Relaxed structures from a DFT study of O on N's site in a stack of amorphous Al2O3 between TiN(001) electrodes

They can include metastable forms and reference structures, such as a clean host or a free molecule. Learned potentials proposed many of the starting structures, and made any amorphous part.

A periodic cell (Al68N64O103Ti65), relaxed in r2SCAN:
300
Lattice="10.79 0 0 0 10.79 0 0.0712 -0.8978 25.9764" pbc="T T T"
N 8.294 2.715 0.02
Ti 10.29 3.107 0.026
Ti 1.204 5.695 0.027
Ti 9.506 7.328 0.049
N 0.837 7.706 0.021
N 9.12 9.347 0.03
N 6.673 0.222 0.054
Ti 8.694 0.61 0.069
Ti 2.076 1.444 0.086
Ti 5.498 6.494 0.064
N 7.478 6.911 0.074
Ti 2.9 8.163 0.095
Ti 7.119 8.973 0.135
Ti 0.35 9.706 0.119
Ti 4.643 10.634 0.095
Ti 1.645 3.564 2.038
N 3.739 3.973 2.04
Ti 3.337 6.049 2.011
Ti 10.776 1.085 2.121
N 2.076 1.484 2.1
Ti 4.16 1.901 2.051
N 6.235 2.316 2.089
Ti 8.31 2.73 2.073
N 10.372 3.141 2.09
Ti 5.831 4.383 2.109
N 7.888 4.793 2.109
Ti 9.949 5.188 2.1
N 1.248 5.628 2.07
N 5.408 6.463 2.112
Ti 7.465 6.858 2.144
N 9.55 7.283 2.135
Ti 0.855 7.687 2.121
N 2.91 8.12 2.122
Ti 4.978 8.551 2.094
N 7.063 8.954 2.129
Ti 2.488 10.187 2.087
N 4.574 10.621 2.116
Ti 6.659 0.263 2.159
N 8.724 0.655 2.154
Ti 9.148 9.364 2.165
N 0.424 9.777 2.152
N 6.654 0.241 4.25
N 10.792 1.072 4.223
Ti 2.098 1.477 4.194
N 4.152 1.897 4.203
Ti 6.143 2.299 4.224
O 8.306 2.724 4.229
Ti 10.462 3.157 4.193
N 1.667 3.562 4.194
Ti 3.717 3.98 4.191
N 5.813 4.382 4.201
Ti 7.872 4.881 4.229
N 9.959 5.211 4.203
Ti 1.258 5.643 4.208
N 3.319 6.05 4.198
Ti 5.376 6.456 4.207
Ti 2.913 8.116 4.21
N 4.98 8.533 4.204
Ti 0.433 9.776 4.24
N 2.499 10.189 4.209
Ti 4.563 10.608 4.212
Ti 8.743 0.566 4.258
N 7.472 6.879 4.25
Ti 9.558 7.302 4.261
N 0.839 7.704 4.252
Ti 7.056 8.928 4.264
N 9.138 9.36 4.279
N 4.565 -0.176 6.311
Ti 6.651 0.234 6.343
Ti 10.784 1.077 6.332
N 2.079 1.483 6.301
Ti 4.158 1.912 6.343
N 6.235 2.313 6.296
N 10.379 3.144 6.335
Ti 1.662 3.571 6.343
N 3.735 3.969 6.291
Ti 5.801 4.375 6.291
N 7.894 4.798 6.319
Ti 9.989 5.209 6.305
N 1.251 5.629 6.322
N 5.395 6.458 6.312
N 2.906 8.115 6.336
Ti 4.973 8.537 6.321
N 7.058 8.947 6.347
N 0.417 9.778 6.348
Ti 2.482 10.194 6.336
N 8.72 0.655 6.362
Ti 8.306 2.717 6.399
Ti 3.323 6.028 6.374
Ti 7.475 6.878 6.371
N 9.551 7.288 6.369
Ti 0.837 7.686 6.38
Ti 9.139 9.377 6.391
Ti 4.487 -0.24 8.341
Ti 2.007 1.419 8.33
Ti 6.297 2.387 8.32
Ti 3.808 3.967 8.326
Ti 5.397 6.451 8.34
Ti 8.809 0.714 8.411
Ti 10.303 3.179 8.428
N 5.824 4.382 8.429
Ti 7.901 4.759 8.351
N 9.961 5.239 8.409
Ti 1.214 5.655 8.358
Ti 9.562 7.228 8.38
Ti 2.953 8.18 8.41
N 4.977 8.532 8.445
Ti 6.974 8.937 8.366
Ti 0.466 9.79 8.381
N 6.639 0.23 8.543
N 10.798 1.068 8.501
N 4.154 1.898 8.509
N 8.313 2.732 8.525
N 1.655 3.575 8.5
N 2.478 10.199 8.484
N 3.354 6.034 8.59
N 7.472 6.867 8.611
N 9.142 9.344 8.595
N 0.821 7.688 8.664
Al 6.575 0.361 10.423
Al 4.131 1.897 10.433
Al 1.638 3.509 10.427
O 3.527 3.89 10.448
O 4.655 -0.054 10.473
O 2.196 1.604 10.463
O 6.093 2.227 10.487
O 10.608 3.57 10.513
Al 3.535 5.883 10.506
Al 7.211 6.816 10.506
O 7.222 8.804 10.517
O 8.517 0.342 10.602
O 7.869 5.005 10.626
O 5.403 6.415 10.628
O 2.821 8.114 10.56
Al 9.139 9.315 10.579
O 0.292 9.61 10.616
Al 0.92 7.773 10.696
O 1.568 5.803 10.751
O 9.674 7.49 10.884
Al 1.226 0.237 11.184
Al 6.834 3.644 11.313
Al 9.371 4.348 11.449
Al 3.778 9.385 11.368
O 8.356 2.896 11.94
O 10.727 1.129 12.039
Al 8.916 1.195 12.123
O 6.628 0.048 12.199
O 4.344 1.897 12.244
O 1.668 3.443 12.237
O 2.478 10.3 12.231
O 3.573 6.013 12.326
Al 6.861 9.002 12.322
O 7.267 7.096 12.376
O 5.057 8.616 12.421
Al 5.345 6.453 12.532
O 8.729 9.173 12.544
O 5.961 4.583 12.569
Al 1.825 5.887 12.564
Al 9.182 7.268 12.748
O 0.96 7.512 12.673
O 9.762 5.45 12.84
Al 3.108 2.789 12.997
Al 0.6 2.293 13.136
Al 5.535 0.955 13.217
O 8.877 0.644 13.849
O 2.054 1.614 13.845
O 1.48 5.03 14.041
Al 2.676 -0.161 14.097
O 4.497 -0.091 14.121
O 6.4 2.163 14.068
Al 5.711 3.706 14.068
O 10.122 2.953 14.163
O 3.914 3.666 14.281
O 5.193 7 14.292
Al 1.31 8.286 14.263
O 2.979 8.768 14.346
Al 8.605 9.686 14.349
Al 4.778 8.82 14.379
Al 10.592 4.68 14.477
O 6.783 9.413 14.514
O 9.306 7.973 14.58
O 0.795 9.981 14.664
Al 9.097 1.684 15.276
O 6.263 4.745 15.391
Al 2.618 4.088 15.472
O 9.406 5.46 15.546
Al 4.933 5.955 15.628
O 0.877 7.17 15.553
O 3.208 5.672 15.942
O 2.684 0.475 15.966
O 0.921 3.96 16.049
O 8.386 -0.115 16.145
Al 9.952 7.141 16.117
Al 0.971 0.09 16.153
Al 7.934 4.722 16.183
Al 6.439 10.089 16.242
O 8.115 2.886 16.284
O 4.908 9.076 16.287
O 10.573 1.428 16.364
O 5.802 1.018 16.63
Al 4.014 1.331 16.753
O 3.465 3.055 16.861
Al 1.818 6.254 16.937
O 5.177 6.539 17.241
O 9.869 8.61 17.24
Al 0.35 2.879 17.276
Al 6.816 2.258 17.416
Al 4.202 8.021 17.533
O 7.751 5.719 17.56
O 2.447 7.821 17.639
O 1.069 -0.595 17.8
O 0.184 6.548 17.761
O 7.056 9.432 17.847
Al 8.78 9.89 17.77
O 6.008 3.655 18.128
Al 0.737 8.399 18.111
Al 6.195 5.455 18.218
O 1.935 4.963 18.278
O 3.831 0.744 18.393
O 1.527 2.204 18.407
O 10.066 3.774 18.377
Al 2.851 3.488 18.586
Al 2.086 0.55 18.676
O 7.901 1.492 18.701
Al 0.217 5.277 19.084
O 4.763 8.101 19.202
Al 8.917 2.84 19.352
Al 6.31 8.892 19.362
O 9.273 9.963 19.517
O 5.468 5.511 19.822
O 0.477 8.323 19.874
O 9.642 6.171 20.027
O 5.732 1.911 20.083
O 3.742 3.322 20.1
O 7.756 3.883 20.136
O 5.76 -0.474 20.177
Al 4.324 0.739 20.208
Al 6.99 0.785 20.198
Al 5.702 3.685 20.157
O 7.543 7.989 20.181
Al 9.435 8.012 20.243
O 2.482 0.231 20.28
O 10.014 1.948 20.42
Al 4.504 6.844 20.518
O 0.913 4.475 20.601
O 2.777 6.731 20.69
Al 9.659 0.247 20.931
Al 8.653 5.117 21.051
Al 1.714 8.042 21.143
Al 0.203 3.06 21.488
O 7.986 0.37 21.577
Al 1.652 5.421 21.937
O 5.359 7.562 21.881
O 0.174 0.039 22.026
Al 2.025 0.379 21.976
O 3.993 1.109 21.983
O 1.732 2.319 22.042
Al 3.778 3.098 22.03
O 5.569 3.703 21.985
Al 7.275 7.691 21.976
O 9.164 8.195 22.002
O 9.665 4.093 22.067
O 7.49 5.911 22.066
O 2.382 9.32 22.1
O 0.823 6.95 22.229
O 3.228 4.834 22.449
Al 6.607 4.674 23.067
Al 10.348 7.671 23.227
Al 7.411 -0.199 23.282
O 6.837 8.828 23.337
O 0.956 4.416 23.565
Al 5.067 8.161 23.604
Al 4.426 0.884 23.784
O 6.213 0.971 23.829
O 3.568 2.648 23.845
Al 9.794 4.491 23.847
Al 10.729 0.133 23.885
O 1.99 0.358 23.861
O 10.684 2.02 23.928
Al 1.626 2.653 23.911
Al 3.729 5.635 23.92
O 5.483 5.707 23.944
O 3.308 7.4 23.86
Al 2.461 9.201 23.904
O 4.296 9.782 23.905
O 8.973 -0.226 24.017
O 7.975 4.047 23.987
O 9.659 6.291 24.009
O 0.511 8.984 24.003
N 3.383 5.173 25.715
N 4.234 0.976 25.831
N 10.022 4.298 25.836
N 5.133 7.711 25.81
N 0.073 0.145 25.938
N 1.733 2.657 25.857
N 5.886 3.492 25.933
N 2.542 9.274 25.899
Ti 6.367 1.412 25.959
Ti 3.896 3.058 25.955
Ti 7.89 3.887 25.966
